Relaxed structures from a DFT study of interstitial H at the As core of the 90° Shockley partial in GaAs (F-43m)

They can include metastable forms and reference structures, such as a clean host or a free molecule. Learned potentials proposed many of the starting structures, and made any amorphous part.

The defect in the dipole's cell (As288Ga288H, charge +1), relaxed in r2SCAN:
577
Lattice="19.6274 -19.6999 0.0151 21.968 19.6999 -0.0305 0 0 16.0337" pbc="T T T"
Ga 22.725 -16 0.01
As 15.683 -13.531 0.009
As 22.625 -13.542 0.007
Ga 18.005 -12.715 0.011
As 17.963 -10.258 0.008
As 10.99 -10.232 0.02
Ga 20.281 -9.452 0.006
As 20.299 -6.998 0.007
As 27.2 -6.997 0.002
Ga 22.61 -6.2 0.005
Ga 29.507 -6.226 0.018
Ga 8.595 -6.113 0.017
Ga 15.703 -6.137 0.001
As 29.583 -3.762 0.015
As 8.501 -3.658 0.017
As 22.686 -3.748 0.004
Ga 24.992 -2.999 0.003
Ga 3.809 -2.866 0.013
Ga 18.181 -2.869 0.002
As 18.519 -0.424 0.002
Ga 1.107 0.415 0.02
As 35.454 2.829 0.001
As 21.136 2.873 -0.002
As 14.357 2.999 -0.009
Ga 23.462 3.711 -0.003
Ga 37.767 3.713 -0.014
Ga 16.638 3.75 0.001
As 16.709 6.185 0.006
As 23.58 6.163 -0.002
As 30.628 6.156 0.031
Ga 19 6.991 -0.001
Ga 25.907 6.981 0.001
Ga 32.967 6.988 -0.002
As 12.132 9.407 -0.013
As 19.022 9.437 0.002
As 25.947 9.439 -0.003
Ga 14.428 10.199 0.025
Ga 21.317 10.265 -0.007
Ga 28.272 10.266 0.009
As 21.28 12.719 -0.011
As 28.246 12.728 -0.007
Ga 16.689 13.461 -0.01
Ga 23.582 13.544 -0.014
As 23.472 15.998 -0.023
Ga 18.853 16.797 -0.022
As 3.447 -0.416 0.077
Ga 7.906 0.396 0.058
Ga 30.665 3.694 0.085
As 14.405 12.64 0.067
Ga 31.889 -3.017 0.212
Ga 13.881 0.618 0.269
As 32.439 -0.625 0.724
Ga 11.638 0.608 1.304
As 34.734 -0.614 1.741
Ga 12.178 -6.046 1.944
As 12.238 -3.566 1.852
As 10.969 2.93 1.896
Ga 8.704 7.004 1.945
As 16.987 -16.816 2.01
Ga 19.293 -15.986 2.015
As 19.173 -13.535 2.012
As 26.046 -13.51 1.989
Ga 14.483 -12.738 2.016
Ga 21.48 -12.72 2.01
As 14.469 -10.258 2.009
As 21.439 -10.265 2.008
As 28.306 -10.263 1.99
Ga 30.615 -9.517 2.002
Ga 9.821 -9.38 2.03
Ga 16.803 -9.434 2.015
Ga 23.741 -9.444 2.009
As 30.608 -7.087 2.01
As 16.834 -6.966 2.021
As 23.764 -6.99 2.007
As 9.828 -6.892 2.016
Ga 19.169 -6.16 2.016
Ga 26.071 -6.194 2.005
As 5.023 -3.669 2.026
As 19.285 -3.698 2.023
As 26.156 -3.731 2.002
Ga 28.465 -2.96 1.992
Ga 35.114 -3.035 2.007
Ga 21.615 -2.871 2.019
Ga 14.679 -2.808 1.98
As 28.814 -0.482 1.953
As 21.906 -0.415 2.008
Ga 17.489 0.412 2.035
Ga 39.279 0.432 1.971
Ga 24.226 0.451 2.038
As 4.238 2.869 1.998
As 17.713 2.868 2.006
As 24.637 2.876 1.989
Ga 34.18 3.587 2.008
Ga 6.493 3.749 1.96
Ga 20.013 3.701 2.008
Ga 27.015 3.673 2.022
Ga 13.21 3.818 1.969
As 27.092 6.141 1.995
As 34.111 6.085 1.995
As 13.269 6.237 2.002
As 20.125 6.154 2.004
Ga 15.572 6.982 2.011
Ga 22.43 6.989 2.004
Ga 29.441 6.958 2.045
As 15.58 9.417 2.025
As 22.471 9.445 2
As 29.464 9.441 2.015
Ga 17.869 10.238 2.007
Ga 24.784 10.273 2
As 17.831 12.686 2.006
As 24.76 12.732 1.994
Ga 20.116 13.522 1.995
Ga 27.078 13.572 2
As 20.005 15.975 1.982
Ga 22.285 16.815 1.979
As 21.96 19.272 1.985
Ga 32.893 -6.31 2.113
Ga 7.344 -2.791 2.063
As 15.203 -0.399 2.061
Ga 4.647 0.421 2.065
As 31.73 2.785 2.141
As 32.862 -3.876 2.236
As 7.03 -0.339 2.203
Ga 31.077 0.404 2.477
As 11.752 -0.361 3.633
Ga 11.189 -2.749 3.914
As 38.08 -0.43 3.912
Ga 27.639 0.441 3.895
Ga 35.703 0.42 3.879
Ga 9.857 3.798 3.925
As 9.846 6.23 3.942
As 20.442 -16.825 4.017
Ga 22.734 -15.998 4.021
As 15.683 -13.54 4.015
As 22.62 -13.548 4.015
Ga 18.006 -12.718 4.015
Ga 24.911 -12.729 4.008
As 10.984 -10.255 4.026
As 17.973 -10.259 4.014
As 24.865 -10.282 4.01
Ga 27.16 -9.488 3.999
Ga 13.308 -9.383 4.005
Ga 20.292 -9.445 4.012
As 27.157 -7.053 4.01
As 20.324 -6.987 4.012
As 13.321 -6.896 3.984
Ga 29.463 -6.339 4.009
Ga 22.636 -6.164 4.009
Ga 15.677 -6.109 4.023
Ga 8.673 -5.997 4.027
As 29.453 -3.917 3.995
As 36.239 -3.769 4.031
As 22.752 -3.705 4.008
As 15.768 -3.643 4.033
As 8.698 -3.491 4.031
Ga 3.784 -2.878 4.018
Ga 18.145 -2.851 4.026
Ga 25.064 -2.888 4.005
As 3.443 -0.424 4.017
As 25.352 -0.43 3.991
Ga 1.128 0.42 3.994
Ga 14.048 0.396 4.049
Ga 20.83 0.424 4.05
As 28.163 2.845 4.033
As 14.283 2.869 3.958
As 21.151 2.872 4.006
As 35.426 2.862 3.997
As 7.574 2.996 3.989
Ga 16.576 3.682 4.004
Ga 23.482 3.712 4.003
Ga 37.765 3.704 3.978
As 16.679 6.137 4.012
As 23.594 6.169 4.001
Ga 12.135 7.013 4.004
Ga 18.976 6.961 4.007
Ga 25.925 6.991 4.001
Ga 32.95 6.956 4.008
As 12.128 9.441 4.011
As 19.009 9.413 4.007
As 25.97 9.459 3.998
Ga 14.437 10.19 4.037
Ga 21.306 10.25 4.005
Ga 28.3 10.308 4.01
As 21.271 12.705 3.999
As 28.306 12.79 3.999
Ga 16.689 13.479 4.018
Ga 23.572 13.532 3.995
As 23.455 15.985 3.986
Ga 18.854 16.817 3.979
As 18.496 -0.407 4.087
Ga 30.592 3.629 4.135
As 30.603 6.109 4.074
As 14.422 12.62 4.077
Ga 31.669 -3.051 4.233
Ga 8.068 0.607 4.289
As 31.159 -0.644 4.777
Ga 10.306 0.598 5.328
As 28.846 -0.619 5.745
As 34.782 -0.478 5.922
Ga 39.254 0.42 5.927
As 10.94 2.921 5.907
As 16.965 -16.824 6.015
Ga 19.278 -15.997 6.02
As 19.164 -13.542 6.022
As 26.045 -13.508 6.026
Ga 14.516 -12.696 6.018
Ga 21.473 -12.726 6.021
As 21.432 -10.27 6.019
As 28.308 -10.264 6.004
As 14.487 -10.231 6.006
Ga 30.607 -9.486 6.029
Ga 9.819 -9.387 6.03
Ga 16.82 -9.422 6.016
Ga 23.733 -9.45 6.011
As 30.601 -7.053 6.037
As 16.854 -6.963 6.011
As 23.753 -6.998 6.015
As 9.827 -6.898 6.029
Ga 19.186 -6.154 6.015
Ga 26.056 -6.211 6.014
Ga 12.174 -6.049 6.008
As 26.124 -3.761 6.014
As 4.998 -3.699 6.014
As 19.312 -3.698 6.011
As 12.224 -3.564 6.006
Ga 28.419 -3.025 5.982
Ga 21.645 -2.866 6.015
Ga 35.079 -2.944 6.014
Ga 7.304 -2.811 6.014
As 21.984 -0.418 6.021
Ga 24.301 0.441 6.012
As 4.235 2.874 6.013
As 17.693 2.865 6.014
As 24.619 2.884 6.011
Ga 13.229 3.712 5.971
Ga 20.008 3.69 6.007
Ga 26.971 3.709 6.008
Ga 34.246 3.699 6.036
Ga 6.499 3.752 6.019
As 20.121 6.148 6.01
As 13.255 6.161 5.992
As 27.078 6.166 6.012
As 34.16 6.159 6.01
Ga 8.709 6.996 5.964
Ga 15.552 6.956 6.017
Ga 22.43 6.979 6.006
Ga 29.422 6.982 6.049
As 15.573 9.398 6.038
As 22.468 9.435 6.006
As 29.457 9.456 6.022
Ga 17.866 10.219 6.011
Ga 24.782 10.258 6.003
As 17.839 12.665 6.009
As 24.75 12.716 5.997
Ga 20.116 13.527 6.001
Ga 27.065 13.549 5.997
As 20.006 15.986 5.988
Ga 22.289 16.825 5.989
As 21.976 19.284 5.964
Ga 32.897 -6.295 6.09
Ga 14.633 -2.78 6.06
As 6.748 -0.402 6.094
Ga 4.469 0.412 6.055
Ga 17.308 0.421 6.083
As 32.865 -3.859 6.166
As 14.919 -0.33 6.202
As 31.917 2.832 6.152
Ga 32.562 0.452 6.456
As 10.195 -0.388 7.637
Ga 10.811 -2.774 7.913
As 25.504 -0.424 7.947
Ga 27.891 0.424 7.892
Ga 35.934 0.393 7.88
Ga 9.872 3.768 7.926
As 20.434 -16.827 8.026
Ga 22.726 -15.999 8.026
As 15.685 -13.529 8.026
As 22.626 -13.541 8.024
Ga 18.008 -12.709 8.028
Ga 24.908 -12.684 8.017
As 10.983 -10.246 8.037
As 17.971 -10.249 8.025
As 24.879 -10.239 8.017
Ga 13.318 -9.411 8.014
Ga 20.291 -9.436 8.023
Ga 27.182 -9.443 8.006
As 20.323 -6.977 8.024
As 27.2 -6.993 8.018
As 13.355 -6.94 7.99
Ga 22.639 -6.157 8.021
Ga 29.502 -6.202 8.034
Ga 8.594 -6.113 8.034
Ga 15.703 -6.138 8.018
As 36.227 -3.795 8.001
As 8.501 -3.658 8.034
As 15.829 -3.682 8.013
As 22.76 -3.695 8.02
As 29.559 -3.74 8.025
Ga 3.809 -2.865 8.03
Ga 18.186 -2.868 8.02
Ga 25.076 -2.866 8.013
As 18.532 -0.424 8.02
As 38.227 -0.437 7.963
Ga 1.107 0.415 8.037
Ga 20.852 0.422 8.006
As 35.452 2.829 8.017
As 7.629 2.877 7.999
As 21.139 2.871 8.015
As 28.19 2.861 7.979
As 14.358 3 8.008
Ga 23.466 3.711 8.012
Ga 37.765 3.715 8.002
Ga 16.638 3.753 8.018
As 30.605 6.114 8.045
As 9.84 6.202 7.963
As 16.709 6.186 8.023
As 23.581 6.164 8.015
Ga 12.136 6.978 7.993
Ga 19 6.992 8.015
Ga 25.908 6.984 8.016
Ga 32.945 6.967 8.015
As 12.131 9.411 8.004
As 19.022 9.438 8.019
As 25.946 9.441 8.014
Ga 14.428 10.2 8.041
Ga 21.318 10.265 8.01
Ga 28.272 10.266 8.026
As 21.28 12.719 8.006
As 28.245 12.728 8.01
Ga 16.687 13.462 8.006
Ga 23.582 13.543 8.003
As 23.473 15.998 7.994
Ga 18.849 16.798 7.994
As 3.446 -0.416 8.094
Ga 7.906 0.396 8.075
Ga 30.591 3.633 8.098
As 14.403 12.64 8.081
Ga 31.871 -3.018 8.224
Ga 13.877 0.62 8.287
As 32.437 -0.629 8.727
Ga 11.636 0.61 9.321
As 34.725 -0.614 9.757
As 12.237 -3.566 9.868
As 10.968 2.931 9.913
As 16.987 -16.815 10.025
Ga 19.293 -15.985 10.031
As 19.174 -13.533 10.028
As 26.046 -13.509 10.005
Ga 14.48 -12.738 10.031
Ga 21.48 -12.717 10.026
As 14.469 -10.258 10.025
As 21.441 -10.262 10.024
As 28.305 -10.261 10.006
Ga 30.612 -9.51 10.018
Ga 9.819 -9.382 10.045
Ga 16.805 -9.431 10.031
Ga 23.742 -9.438 10.024
As 30.603 -7.078 10.025
As 16.84 -6.963 10.036
As 23.768 -6.984 10.023
As 9.828 -6.893 10.032
Ga 19.177 -6.153 10.029
Ga 26.071 -6.18 10.018
Ga 12.178 -6.047 9.959
As 5.023 -3.669 10.042
As 19.303 -3.692 10.035
As 26.165 -3.72 10.016
Ga 35.109 -3.034 10.021
Ga 21.638 -2.859 10.02
Ga 28.466 -2.929 10.026
Ga 14.678 -2.808 9.994
As 28.796 -0.469 9.962
As 21.972 -0.41 10.008
Ga 17.487 0.413 10.043
Ga 24.327 0.429 9.955
Ga 39.275 0.432 9.985
As 4.239 2.87 10.015
As 17.714 2.869 10.021
As 24.637 2.875 10.005
Ga 34.169 3.584 10.019
Ga 6.493 3.75 9.977
Ga 20.015 3.701 10.021
Ga 27.003 3.683 9.999
Ga 13.21 3.819 9.985
As 27.089 6.147 10.013
As 34.107 6.081 10.009
As 13.269 6.238 10.018
As 20.126 6.155 10.02
Ga 8.704 7.006 9.962
Ga 15.572 6.983 10.027
Ga 22.431 6.989 10.019
As 15.58 9.419 10.041
As 22.471 9.445 10.018
As 29.464 9.438 10.03
Ga 17.868 10.239 10.024
Ga 24.784 10.274 10.016
As 17.83 12.687 10.022
As 24.76 12.733 10.011
Ga 20.115 13.522 10.011
Ga 27.078 13.572 10.017
As 20.004 15.976 9.998
Ga 22.284 16.815 9.995
As 21.958 19.272 10.001
Ga 32.891 -6.311 10.127
Ga 7.344 -2.791 10.08
As 15.201 -0.399 10.074
Ga 4.648 0.422 10.081
As 31.718 2.782 10.146
Ga 29.438 6.954 10.053
As 32.859 -3.879 10.243
As 7.03 -0.339 10.22
Ga 31.046 0.41 10.44
As 11.751 -0.361 11.649
Ga 11.189 -2.749 11.929
As 38.079 -0.43 11.928
Ga 27.654 0.443 11.905
Ga 35.702 0.42 11.893
Ga 9.857 3.799 11.942
As 20.442 -16.825 12.033
Ga 22.735 -15.997 12.037
As 15.683 -13.54 12.03
As 22.621 -13.547 12.031
Ga 18.007 -12.717 12.03
Ga 24.912 -12.727 12.024
As 10.984 -10.255 12.042
As 17.974 -10.259 12.029
As 24.866 -10.279 12.025
Ga 27.16 -9.484 12.016
Ga 13.309 -9.382 12.021
Ga 20.293 -9.444 12.028
As 20.326 -6.985 12.028
As 27.157 -7.047 12.023
As 13.322 -6.896 11.999
Ga 29.464 -6.334 12.03
Ga 22.638 -6.162 12.026
Ga 15.678 -6.108 12.036
Ga 8.673 -5.997 12.043
As 29.459 -3.909 12.019
As 36.238 -3.768 12.045
As 22.757 -3.703 12.021
As 15.77 -3.643 12.045
As 8.698 -3.491 12.047
Ga 3.783 -2.878 12.035
Ga 18.147 -2.85 12.03
Ga 25.07 -2.887 12.016
As 3.443 -0.424 12.033
As 25.367 -0.43 11.993
Ga 1.128 0.42 12.01
Ga 20.839 0.424 12.026
As 28.164 2.85 12.024
As 14.283 2.869 11.973
As 21.152 2.872 12.022
As 35.426 2.862 12.006
As 7.574 2.996 12.006
Ga 16.576 3.683 12.019
Ga 23.483 3.709 12.01
Ga 37.766 3.704 11.992
As 16.679 6.138 12.029
As 9.846 6.231 11.959
As 23.595 6.167 12.018
Ga 12.135 7.013 12.019
Ga 18.976 6.961 12.022
Ga 25.923 6.995 12.014
Ga 32.951 6.955 12.023
As 12.128 9.442 12.024
As 19.009 9.413 12.023
As 25.97 9.462 12.016
Ga 21.305 10.25 12.021
Ga 28.301 10.308 12.024
As 21.27 12.705 12.016
As 28.306 12.789 12.015
Ga 16.688 13.48 12.034
Ga 23.571 13.532 12.012
As 23.454 15.985 12.002
Ga 18.853 16.817 11.994
As 18.501 -0.407 12.088
Ga 14.048 0.396 12.062
Ga 30.59 3.629 12.141
As 30.603 6.109 12.086
Ga 14.437 10.191 12.054
As 14.422 12.621 12.093
Ga 31.683 -3.06 12.246
Ga 8.068 0.607 12.306
As 31.22 -0.638 12.744
Ga 10.306 0.598 13.345
As 28.934 -0.633 13.719
As 34.795 -0.477 13.945
Ga 39.255 0.42 13.943
Ga 24.235 0.463 13.941
As 10.94 2.921 13.923
As 16.964 -16.824 14.031
Ga 19.278 -15.997 14.036
As 19.164 -13.542 14.038
As 26.045 -13.507 14.042
Ga 14.519 -12.697 14.033
Ga 21.473 -12.727 14.036
As 21.432 -10.271 14.035
As 28.309 -10.264 14.019
As 14.487 -10.231 14.022
Ga 23.735 -9.45 14.027
Ga 30.61 -9.491 14.045
Ga 9.821 -9.384 14.044
Ga 16.819 -9.424 14.031
As 16.849 -6.965 14.026
As 23.754 -6.998 14.032
As 9.828 -6.896 14.044
Ga 19.18 -6.158 14.028
Ga 26.062 -6.211 14.03
Ga 12.175 -6.048 14.023
As 26.129 -3.754 14.034
As 4.998 -3.699 14.031
As 19.299 -3.701 14.023
As 12.225 -3.563 14.022
Ga 28.44 -3.045 14.027
Ga 21.629 -2.875 14.016
Ga 35.086 -2.945 14.033
Ga 7.305 -2.811 14.03
As 21.941 -0.421 14.024
As 4.234 2.874 14.03
As 17.692 2.865 14.029
As 24.624 2.888 14.031
Ga 13.229 3.711 13.987
Ga 20.006 3.69 14.02
Ga 26.98 3.713 13.983
Ga 34.256 3.699 14.048
Ga 6.499 3.752 14.035
As 20.12 6.147 14.026
As 13.255 6.161 14.007
As 27.079 6.169 14.029
As 34.164 6.16 14.025
Ga 8.709 6.996 13.98
Ga 15.552 6.956 14.034
Ga 22.429 6.978 14.021
As 22.467 9.434 14.023
As 29.458 9.459 14.037
Ga 17.866 10.219 14.028
Ga 24.781 10.259 14.02
As 17.838 12.665 14.025
As 24.75 12.716 14.015
Ga 20.116 13.528 14.017
Ga 27.065 13.548 14.013
As 20.006 15.986 14.004
Ga 22.288 16.825 14.005
As 21.977 19.284 13.98
As 30.606 -7.058 14.052
Ga 32.902 -6.296 14.108
Ga 14.635 -2.78 14.073
As 6.748 -0.402 14.111
Ga 4.469 0.412 14.071
Ga 17.311 0.421 14.088
Ga 29.427 6.986 14.059
As 15.573 9.398 14.054
As 32.873 -3.859 14.184
As 14.922 -0.33 14.214
As 31.926 2.834 14.161
Ga 32.577 0.452 14.476
As 10.196 -0.388 15.654
Ga 10.812 -2.773 15.93
Ga 35.944 0.395 15.902
Ga 28.534 0.585 15.855
Ga 9.872 3.767 15.942
As 20.433 -16.827 16.043
Ga 24.907 -12.686 16.034
As 24.877 -10.241 16.034
Ga 13.324 -9.404 16.031
Ga 27.182 -9.449 16.023
As 13.356 -6.935 16.007
As 36.23 -3.796 16.02
As 15.825 -3.682 16.029
As 25.106 -0.542 15.993
As 38.234 -0.437 15.982
H 26.63 -0.26 15.957
Ga 20.83 0.429 16.02
As 7.629 2.876 16.016
As 28.251 2.964 15.989
As 9.84 6.201 15.979
Ga 12.137 6.975 16.009
